Relaxed structures from a DFT study of an ordered monolayer of the thiol C12H23F3S (R-SH → RS* + H*, R = 12,12,12-trifluorododecyl, H* on a surface anion) on bare monoclinic WO3(001)

They can include metastable forms, forms that only their symmetry keeps from distorting, and reference structures, such as a clean host or a free molecule. Many lattices were held, and may come from another functional. Learned potentials proposed many of the starting structures, and made any amorphous part.

A slab (24 C, 6 F, 46 H, 48 O, 2 S and 16 W atoms), relaxed in rev-vdW-DF2 with the first 32 atoms held:
142
Lattice="5.1873 5.2081 0 -5.2289 5.2081 0 0 0 54" pbc="T T F"
O -1.098 1.441 1.007
O -0.805 6.32 1
O -2.29 4.812 2.746
O 2.88 4.854 2.699
W -1.08 6.256 2.661
W 4.048 6.331 2.661
O -4.856 5.127 2.781
O -2.564 7.489 2.782
O 0.109 2.528 3.24
O 0.368 5.108 3.168
O 2.628 7.508 3.171
O 0.051 7.768 3.194
W 1.564 3.659 3.407
W -3.744 3.763 3.408
O 4.067 5.947 4.964
O -1.424 6.228 4.975
O 1.916 3.687 5.095
O -3.694 4.072 5.104
W -1.072 1.102 6.664
O 0.459 2.131 6.727
O -2.209 2.538 6.728
O 0.05 4.708 6.725
W -1.014 6.202 6.665
O 0.395 7.387 6.666
O 2.626 5.152 7.223
O -2.19 7.699 7.233
O -0.018 9.959 7.222
W 1.601 3.622 7.293
W -3.709 3.694 7.293
O -2.533 5.107 7.284
O -0.984 1.367 8.868
O -0.675 6.237 8.857
O 1.202 3.581 9.014
O 1.511 8.459 9.002
O -2.032 4.61 10.648
O 3.128 4.648 10.558
W -1.026 6.191 10.593
W 4.225 6.152 10.589
O -2.559 7.259 10.649
O -4.627 5.127 10.657
O 0.553 5.157 11.111
O 2.678 7.224 11.116
O 0.023 7.748 11.118
O 0.084 2.488 11.21
W 1.581 3.596 11.17
W 1.604 8.754 11.173
O 4.224 5.764 12.775
O -1.307 6.12 12.779
O 1.991 3.599 12.892
O -3.515 3.87 12.908
W -0.852 0.849 14.514
W -0.948 6.131 14.51
O 0.674 1.931 14.594
O -1.929 2.432 14.639
O 0.129 4.572 14.644
O 0.611 7.171 14.567
O -1.965 7.664 15.021
O 0.113 9.754 15.04
W -3.464 3.469 15.116
W 1.689 3.53 15.099
O -2.43 5.06 15.107
O 2.749 5.099 15.084
O 1.369 3.435 16.811
O 1.747 8.363 16.823
H -0.975 2.569 17.299
S -0.539 6.273 17.334
S -0.612 1.269 17.353
H 0.05 5.05 17.435
H -2.78 5.367 17.4
H 2.394 5.464 17.411
C -2.12 5.827 18.145
C 3.059 5.863 18.185
H -2.571 6.787 18.444
H 2.57 6.742 18.632
H 3.914 3.956 18.77
H -1.3 4.025 19.003
H 1.45 3.845 19.122
H -3.803 3.913 19.123
C 3.376 4.806 19.236
C -1.898 4.897 19.333
C 2.087 4.307 19.896
C -3.212 4.387 19.927
H 4.059 5.228 19.998
H -1.292 5.405 20.107
H -3.813 5.239 20.297
H 1.52 5.175 20.287
H 0.47 2.214 20.72
H -2.298 2.586 20.711
H 0.41 7.43 20.717
H -2.269 7.687 20.671
C 2.31 3.303 21.025
C -2.987 3.382 21.058
C 0.997 2.724 21.552
C 0.907 7.951 21.56
H 0.331 3.551 21.868
H 2.864 3.786 21.854
H -2.468 3.879 21.901
H 0.203 8.744 21.88
H -0.657 5.792 22.365
H 4.564 5.817 22.352
H -3.354 6.149 22.417
H 1.833 6.181 22.403
C 1.178 1.748 22.714
C 1.121 6.971 22.714
C -0.135 1.134 23.198
C -0.174 6.328 23.207
H -0.834 1.943 23.49
H -0.887 7.123 23.502
H 1.671 2.272 23.558
H 1.611 7.501 23.555
H -1.764 4.192 24.003
H 3.423 4.228 23.994
H -4.497 4.563 24.077
H 0.725 4.563 24.086
C 0.034 0.164 24.367
C 0.016 5.362 24.377
C -1.301 4.744 24.845
C 3.898 4.771 24.836
H -2.006 5.556 25.1
H 3.203 5.59 25.1
H 0.511 0.691 25.218
H 0.486 5.897 25.226
H 2.134 2.812 25.739
H 2.144 7.973 25.729
H -0.527 2.943 25.782
H -0.57 8.165 25.755
C -1.157 3.811 26.048
C -1.187 9.038 26.033
C -2.526 3.325 26.526
C 2.676 3.358 26.532
H -3.165 4.181 26.8
H 2.054 4.218 26.829
H -0.647 4.338 26.872
H -0.659 9.556 26.852
F -1.716 6.532 27.476
F 3.525 6.537 27.526
C -2.484 7.649 27.726
C 2.715 7.632 27.733
F 1.472 7.137 28.038
F 1.501 1.98 28.073
F -2.002 3.055 28.84
F -1.952 8.252 28.821

A slab (24 C, 6 F, 46 H, 48 O, 2 S and 16 W atoms), relaxed in rev-vdW-DF2 with the first 32 atoms held:
142
Lattice="5.1873 5.2081 0 -5.2289 5.2081 0 0 0 54" pbc="T T F"
O -1.098 1.441 1.007
O -0.805 6.32 1
O -2.29 4.812 2.746
O 2.88 4.854 2.699
W -1.08 6.256 2.661
W 4.048 6.331 2.661
O -4.856 5.127 2.781
O -2.564 7.489 2.782
O 0.109 2.528 3.24
O 0.368 5.108 3.168
O 2.628 7.508 3.171
O 0.051 7.768 3.194
W 1.564 3.659 3.407
W -3.744 3.763 3.408
O 4.067 5.947 4.964
O -1.424 6.228 4.975
O 1.916 3.687 5.095
O -3.694 4.072 5.104
W -1.072 1.102 6.664
O 0.459 2.131 6.727
O -2.209 2.538 6.728
O 0.05 4.708 6.725
W -1.014 6.202 6.665
O 0.395 7.387 6.666
O 2.626 5.152 7.223
O -2.19 7.699 7.233
O -0.018 9.959 7.222
W 1.601 3.622 7.293
W -3.709 3.694 7.293
O -2.533 5.107 7.284
O -0.984 1.367 8.868
O -0.675 6.237 8.857
O 1.206 3.585 9.014
O 1.504 8.469 9.004
O 3.125 4.648 10.574
W -1.018 6.188 10.596
W 4.207 6.165 10.588
O -2.559 7.252 10.637
O -2.035 4.612 10.658
O -4.639 5.133 10.674
O 0.555 5.149 11.127
O 2.664 7.231 11.104
O 0.018 7.747 11.126
O 0.073 2.494 11.191
W 1.585 3.581 11.171
W 1.592 8.772 11.183
O 4.207 5.825 12.769
O -1.322 6.122 12.789
O 1.991 3.522 12.892
O -3.524 3.877 12.92
W -0.902 6.072 14.506
W 4.226 6.091 14.508
O 0.124 4.522 14.566
O 0.591 7.185 14.561
O 0.623 1.901 14.699
O -1.98 2.438 14.705
O 2.705 5.064 14.99
O 0.055 9.776 15.045
W 1.694 3.443 15.107
O -1.971 7.608 15.085
W -3.545 3.536 15.163
O -2.429 5.049 15.156
O 1.398 3.52 16.819
O 1.606 8.398 16.861
S -0.261 5.938 17.3
H -1.289 8.044 17.403
H -0.96 4.803 17.548
H 3.01 5.314 17.474
S 4.242 5.878 17.546
H -2.48 6.764 17.7
C -1.479 7.124 17.975
H -1.926 2.745 18.353
C -1.361 1.927 18.825
H 0.582 2.855 18.752
H 0.351 8.681 19.044
C -0.091 2.419 19.509
H 3.157 6.632 19.543
C -1.357 7.417 19.462
H -2.177 8.124 19.69
C -0.027 8.059 19.876
H 0.445 1.562 19.958
H 0.74 7.28 20.048
H -1.562 6.51 20.061
H -1.041 4.254 20.173
H 1.414 4.62 20.308
C -0.385 3.464 20.589
H -3.629 4.949 20.722
H 4.288 4.506 20.902
C 0.89 4.105 21.139
C -0.183 8.935 21.118
H -0.957 2.999 21.416
H 1.577 3.31 21.489
C -4.08 4.404 21.576
H -3.338 3.638 21.871
H -0.056 5.879 21.949
H 2.423 6.294 21.947
H -0.598 8.336 21.954
C 0.652 5.094 22.278
H 0.182 0.933 22.433
H -2.573 6.617 22.409
C -4.31 5.371 22.738
C 1.939 5.749 22.783
H 0.155 4.571 23.119
H 2.657 4.961 23.085
C -3.041 6.054 23.241
H -2.301 5.284 23.535
H -4.784 4.82 23.575
H -1.705 2.71 23.652
H 0.988 7.487 23.65
C 1.71 6.703 23.953
H 1.215 2.571 24.126
H -1.548 8.243 24.087
C -3.282 7 24.419
C 2.987 7.363 24.474
H 1.227 6.153 24.782
H 3.704 6.58 24.787
C -1.997 7.66 24.916
H -1.257 6.877 25.167
H -3.143 3.907 25.323
H -3.754 6.441 25.252
H -0.682 4.324 25.472
C -2.463 3.097 25.648
H -0.46 9.832 25.73
H 2.303 4.159 25.892
C 3.035 3.366 26.127
C -1.192 3.709 26.237
H 2.193 7.75 26.441
H -0.492 2.904 26.521
C -0.863 9.204 26.544
H -0.117 8.422 26.759
H 2.614 2.793 26.972
H -2.209 5.378 27.219
F 0.366 6.025 27.16
C -1.505 4.566 27.466
F 3.405 5.905 27.625
C 4.292 4.866 27.77
F -4.901 5.442 28.04
C -0.284 5.205 28.07
H -1.975 3.957 28.256
F 0.641 4.29 28.482
F 3.921 4.18 28.883
F -0.586 5.991 29.141

A slab (24 C, 6 F, 46 H, 48 O, 2 S and 16 W atoms), relaxed in rev-vdW-DF2 with the first 32 atoms held:
142
Lattice="5.1873 5.2081 0 -5.2289 5.2081 0 0 0 54" pbc="T T F"
O -1.098 1.441 1.007
O -0.805 6.32 1
O -2.29 4.812 2.746
O 2.88 4.854 2.699
W -1.08 6.256 2.661
W 4.048 6.331 2.661
O -4.856 5.127 2.781
O -2.564 7.489 2.782
O 0.109 2.528 3.24
O 0.368 5.108 3.168
O 2.628 7.508 3.171
O 0.051 7.768 3.194
W 1.564 3.659 3.407
W -3.744 3.763 3.408
O 4.067 5.947 4.964
O -1.424 6.228 4.975
O 1.916 3.687 5.095
O -3.694 4.072 5.104
W -1.072 1.102 6.664
O 0.459 2.131 6.727
O -2.209 2.538 6.728
O 0.05 4.708 6.725
W -1.014 6.202 6.665
O 0.395 7.387 6.666
O 2.626 5.152 7.223
O -2.19 7.699 7.233
O -0.018 9.959 7.222
W 1.601 3.622 7.293
W -3.709 3.694 7.293
O -2.533 5.107 7.284
O -0.984 1.367 8.868
O -0.675 6.237 8.857
O 1.191 3.589 9.012
O 1.513 8.453 9.001
O 3.118 4.651 10.549
O -2.036 4.61 10.645
O -4.628 5.119 10.641
W 4.232 6.143 10.587
W -1.041 6.199 10.59
O -2.566 7.265 10.623
O 0.536 5.156 11.129
O 2.68 7.221 11.126
O 0.022 7.746 11.12
O 0.083 2.482 11.209
W 1.57 3.605 11.163
W 1.608 8.744 11.169
O 4.239 5.733 12.765
O -1.363 6.151 12.775
O 1.999 3.587 12.88
O -3.516 3.879 12.903
W 4.343 6.015 14.508
W -0.983 6.175 14.503
O 0.591 7.182 14.518
O 0.663 1.929 14.572
O -1.925 2.415 14.61
O 0.107 4.59 14.586
O -1.999 7.666 15.048
O 0.122 9.74 15.049
W -3.435 3.445 15.085
W 1.623 3.548 15.07
O -2.43 5.043 15.115
O 2.741 5.088 15.051
O 1.29 3.492 16.781
O 1.755 8.283 16.79
S -0.685 1.264 17.314
S -0.485 6.243 17.321
H -1.867 1.946 17.386
H 3.271 4.399 17.36
H 0.142 5.031 17.383
H -2.609 5.11 17.399
C 3.916 4.919 18.077
C -2.052 5.729 18.11
H -0.402 9.52 18.216
H -2.616 6.664 18.257
H 1.912 3.424 19.139
H -3.576 3.734 19.148
H 2.359 5.872 19.236
H -1.13 4.147 19.262
C -1.844 4.979 19.422
C 3.179 5.144 19.395
C 2.59 3.829 19.913
C -3.172 4.406 19.926
H -3.905 5.229 20.046
H -1.825 8.296 20.039
H 3.861 5.59 20.144
H -1.391 5.646 20.18
H 0.448 2.339 20.828
H 0.501 7.48 20.834
H -2.276 2.858 21.15
H 1.051 4.748 21.132
C -3.061 3.636 21.241
C 1.822 3.957 21.228
C 1.157 2.639 21.626
C 0.802 8.188 21.633
H -3.302 7.051 21.663
H 0.01 8.964 21.668
H -2.73 4.318 22.049
H 2.508 4.287 22.033
H -0.94 1.054 22.548
H -0.788 6.093 22.555
H -0.355 3.465 22.945
C 0.424 2.679 22.967
H 1.621 6.675 22.955
C 0.836 7.456 22.974
C -0.209 1.336 23.333
H -4.656 5.759 23.312
C -0.508 6.826 23.338
H -1.293 7.609 23.313
H 1.138 2.975 23.76
H 1.132 8.17 23.768
H -2.157 4.788 24.241
H 2.935 4.899 24.236
C -0.903 1.314 24.696
H -1.698 2.083 24.722
H 0.235 5.341 24.734
C -0.535 6.137 24.702
H -2.675 6.328 24.933
H -0.756 9.589 24.934
C 3.682 5.153 25.015
C -1.905 5.536 25.019
H -0.182 1.595 25.488
H -0.256 6.86 25.494
H 1.725 3.408 25.838
H 1.514 8.811 25.846
C -2 4.88 26.396
C 3.022 5.063 26.391
H -1.262 4.064 26.474
H 2.215 5.81 26.469
C 2.452 3.665 26.627
C -3.404 4.326 26.635
H -4.151 5.136 26.619
H -1.976 8.115 26.605
H 3.75 5.308 27.184
H -1.745 5.606 27.187
C 1.734 3.499 27.942
C -3.57 3.607 27.95
F 1.17 2.245 28.032
F 0.355 8.271 28.05
F 0.71 4.398 28.089
F 2.501 7.778 28.086
F 2.555 3.647 29.014
F -3.4 4.423 29.022

A slab (12 C, 3 F, 23 H, 48 O, 1 S and 16 W atoms), relaxed in rev-vdW-DF2 with the first 32 atoms held:
103
Lattice="5.1873 5.2081 0 -5.2289 5.2081 0 0 0 54" pbc="T T F"
O -1.098 1.441 1.007
O -0.805 6.32 1
O -2.29 4.812 2.746
O 2.88 4.854 2.699
W -1.08 6.256 2.661
W 4.048 6.331 2.661
O -4.856 5.127 2.781
O -2.564 7.489 2.782
O 0.109 2.528 3.24
O 0.368 5.108 3.168
O 2.628 7.508 3.171
O 0.051 7.768 3.194
W 1.564 3.659 3.407
W -3.744 3.763 3.408
O 4.067 5.947 4.964
O -1.424 6.228 4.975
O 1.916 3.687 5.095
O -3.694 4.072 5.104
W -1.072 1.102 6.664
O 0.459 2.131 6.727
O -2.209 2.538 6.728
O 0.05 4.708 6.725
W -1.014 6.202 6.665
O 0.395 7.387 6.666
O 2.626 5.152 7.223
O -2.19 7.699 7.233
O -0.018 9.959 7.222
W 1.601 3.622 7.293
W -3.709 3.694 7.293
O -2.533 5.107 7.284
O -0.984 1.367 8.868
O -0.675 6.237 8.857
O 1.199 3.576 9.012
O 1.518 8.435 8.997
O -2.037 4.599 10.62
O 3.112 4.644 10.557
O -4.623 5.099 10.606
W 4.242 6.124 10.574
W -1.03 6.177 10.594
O -2.554 7.257 10.654
O 0.536 5.135 11.128
O 2.697 7.211 11.145
O 0.034 7.726 11.138
O 0.093 2.453 11.22
W 1.578 3.582 11.19
W 1.618 8.727 11.168
O 4.276 5.662 12.737
O -1.367 6.095 12.784
O 1.978 3.585 12.91
O -3.504 3.915 12.89
W 4.25 6.074 14.438
W -1.047 6.229 14.524
O 2.731 7.21 14.55
O 0.074 7.714 14.537
O 0.108 2.407 14.606
O 0.5 5.097 14.634
W -3.523 3.519 15.104
O -2.028 4.654 15.116
O -4.706 5.069 15.109
O -2.535 7.261 15.063
W 1.562 3.614 15.169
O 3.122 4.724 15.208
O 1.611 8.311 16.78
O 1.175 3.61 16.853
H -3.572 5.846 17.219
S -0.634 6.563 17.284
H 0.529 5.89 17.459
H -1.626 4.403 17.773
H 4.663 4.918 17.976
C -1.704 5.408 18.214
C -3.144 5.904 18.232
H -3.177 6.969 18.521
H 2.336 4.144 18.846
C 4.927 5.217 19.011
H -0.557 1.071 19.118
H -3.723 3.999 19.076
C -3.981 5.066 19.203
H -1.29 5.382 19.235
H 0.109 3.265 19.725
C 2.635 4.434 19.87
H -0.765 8.504 19.858
C 4.152 4.348 19.998
H 2.3 5.482 19.998
H -3.711 5.332 20.243
H -2.172 2.561 20.641
C 0.393 3.575 20.75
H 2.272 2.497 20.761
C 1.914 3.539 20.88
H 0.048 4.618 20.868
H 4.453 4.609 21.032
F 0.611 6.996 21.377
H -0.021 1.641 21.632
C -1.849 2.805 21.669
C -0.327 2.695 21.77
H -2.157 3.849 21.857
H 2.2 3.833 21.909
H 2.873 6.03 22.443
C 1.132 7.208 22.631
C 2.631 7.084 22.658
H -0.007 2.98 22.79
F 0.699 8.448 23.024
F 0.524 6.3 23.459
H 2.949 7.292 23.693

A slab (12 C, 3 F, 23 H, 48 O, 1 S and 16 W atoms), relaxed in rev-vdW-DF2 with the first 32 atoms held:
103
Lattice="5.1873 5.2081 0 -5.2289 5.2081 0 0 0 54" pbc="T T F"
O -1.098 1.441 1.007
O -0.805 6.32 1
O -2.29 4.812 2.746
O 2.88 4.854 2.699
W -1.08 6.256 2.661
W 4.048 6.331 2.661
O -4.856 5.127 2.781
O -2.564 7.489 2.782
O 0.109 2.528 3.24
O 0.368 5.108 3.168
O 2.628 7.508 3.171
O 0.051 7.768 3.194
W 1.564 3.659 3.407
W -3.744 3.763 3.408
O 4.067 5.947 4.964
O -1.424 6.228 4.975
O 1.916 3.687 5.095
O -3.694 4.072 5.104
W -1.072 1.102 6.664
O 0.459 2.131 6.727
O -2.209 2.538 6.728
O 0.05 4.708 6.725
W -1.014 6.202 6.665
O 0.395 7.387 6.666
O 2.626 5.152 7.223
O -2.19 7.699 7.233
O -0.018 9.959 7.222
W 1.601 3.622 7.293
W -3.709 3.694 7.293
O -2.533 5.107 7.284
O -0.984 1.367 8.868
O -0.675 6.237 8.857
O 1.202 3.579 9.013
O 1.515 8.439 8.998
O -2.031 4.603 10.625
O 3.118 4.648 10.561
O -4.622 5.104 10.611
W 4.244 6.131 10.575
W -1.026 6.181 10.595
O -2.549 7.262 10.656
O 0.54 5.14 11.129
O 2.7 7.218 11.147
O 0.039 7.729 11.139
O 0.096 2.46 11.218
W 1.582 3.587 11.191
W 1.62 8.734 11.17
O 4.28 5.668 12.74
O -1.361 6.098 12.788
O 1.981 3.589 12.912
O -3.501 3.916 12.893
W 4.255 6.078 14.44
W -1.042 6.232 14.527
O 0.078 7.718 14.542
O 0.112 2.412 14.61
O 0.506 5.102 14.64
O 2.735 7.213 14.555
W -3.518 3.522 15.109
O -2.024 4.657 15.117
O -4.701 5.073 15.11
O -2.531 7.264 15.069
W 1.568 3.618 15.173
O 3.127 4.727 15.211
O 1.612 8.316 16.784
O 1.181 3.614 16.856
H -3.575 5.848 17.222
S -0.634 6.563 17.293
H 0.529 5.888 17.468
H -1.63 4.404 17.778
H 4.657 4.919 17.98
C -1.707 5.408 18.22
C -3.147 5.905 18.236
H -3.18 6.97 18.525
H 2.33 4.148 18.853
C 4.922 5.218 19.014
H -0.561 1.073 19.119
H -3.728 4 19.079
C -3.985 5.067 19.205
H -1.296 5.381 19.241
H 0.104 3.265 19.736
C 2.63 4.438 19.877
H -0.769 8.508 19.865
C 4.148 4.351 20.004
H 2.296 5.486 20.008
H -3.714 5.332 20.246
H -2.181 2.564 20.663
H 2.27 2.5 20.77
C 0.39 3.576 20.759
C 1.911 3.542 20.888
H 0.045 4.62 20.876
H 4.45 4.615 21.036
F 0.598 6.994 21.426
H -0.026 1.644 21.646
C -1.851 2.814 21.687
C -0.329 2.699 21.782
H 2.198 3.836 21.917
H -2.153 3.861 21.87
H 2.866 6.046 22.481
C 2.631 7.103 22.687
C 1.132 7.234 22.67
H -0.004 2.985 22.801
F 0.708 8.485 23.036
F 0.529 6.348 23.525
H 2.957 7.319 23.718

A slab (12 C, 3 F, 23 H, 48 O, 1 S and 16 W atoms), relaxed in rev-vdW-DF2 with the first 32 atoms held:
103
Lattice="5.1873 5.2081 0 -5.2289 5.2081 0 0 0 54" pbc="T T F"
O -1.098 1.441 1.007
O -0.805 6.32 1
O -2.29 4.812 2.746
O 2.88 4.854 2.699
W -1.08 6.256 2.661
W 4.048 6.331 2.661
O -4.856 5.127 2.781
O -2.564 7.489 2.782
O 0.109 2.528 3.24
O 0.368 5.108 3.168
O 2.628 7.508 3.171
O 0.051 7.768 3.194
W 1.564 3.659 3.407
W -3.744 3.763 3.408
O 4.067 5.947 4.964
O -1.424 6.228 4.975
O 1.916 3.687 5.095
O -3.694 4.072 5.104
W -1.072 1.102 6.664
O 0.459 2.131 6.727
O -2.209 2.538 6.728
O 0.05 4.708 6.725
W -1.014 6.202 6.665
O 0.395 7.387 6.666
O 2.626 5.152 7.223
O -2.19 7.699 7.233
O -0.018 9.959 7.222
W 1.601 3.622 7.293
W -3.709 3.694 7.293
O -2.533 5.107 7.284
O -0.984 1.367 8.868
O -0.675 6.237 8.857
O 1.198 3.582 9.013
O 1.517 8.453 9.001
O 3.117 4.649 10.553
O -4.627 5.112 10.636
W 4.235 6.137 10.577
W -1.025 6.19 10.596
O -2.556 7.261 10.641
O -2.034 4.609 10.656
O 0.541 5.144 11.13
O 2.691 7.22 11.134
O 0.031 7.737 11.123
O 0.089 2.468 11.217
W 1.579 3.589 11.182
W 1.615 8.742 11.181
O 4.241 5.697 12.745
O -1.347 6.144 12.793
O 1.998 3.581 12.898
O -3.528 3.873 12.914
W 4.256 6.097 14.448
W -1.052 6.207 14.541
O 0.106 2.431 14.573
O 0.519 5.111 14.61
O 0.065 7.714 14.647
O 2.719 7.204 14.658
W 1.586 3.622 15.146
O -2.036 4.638 15.065
O -4.694 5.098 15.099
O -2.535 7.25 15.077
O 3.147 4.711 15.201
W 1.639 8.726 15.152
O 1.19 3.614 16.822
O 1.585 8.419 16.859
H -3.533 6.061 17.152
S -0.597 6.065 17.304
H 0.377 7.014 17.403
H -2.057 7.945 17.823
H 4.524 5.808 17.857
C -3.174 6.098 18.194
C -1.905 6.942 18.244
H -2.934 5.055 18.473
H 2.115 5.157 18.801
C -0.352 0.584 18.923
H 0.721 2.466 18.85
C 0.928 1.409 19.087
H -0.178 9.94 19.157
H -1.525 7.042 19.273
H -1.828 2.08 19.439
H -0.244 4.661 19.844
C 2.481 5.343 19.829
C 3.682 6.289 19.795
H 1.247 1.379 20.147
H 2.812 4.361 20.221
H 0.97 6.828 20.273
C 1.337 5.872 20.697
H -1.139 1.226 20.83
H -2.565 4.336 20.803
C 0.166 4.898 20.844
H 0.536 3.939 21.256
H -1.271 6.43 21.383
F 0.14 9.145 21.591
C -0.95 5.434 21.745
H 1.729 6.121 21.701
C -2.164 4.506 21.818
H -1.858 3.518 22.203
H -3.604 6.063 22.33
C -3.265 5.085 22.711
H -0.55 5.605 22.762
C 0.701 9.418 22.816
F 0.972 8.206 23.394
F -0.283 10.002 23.569
H -2.897 5.244 23.738
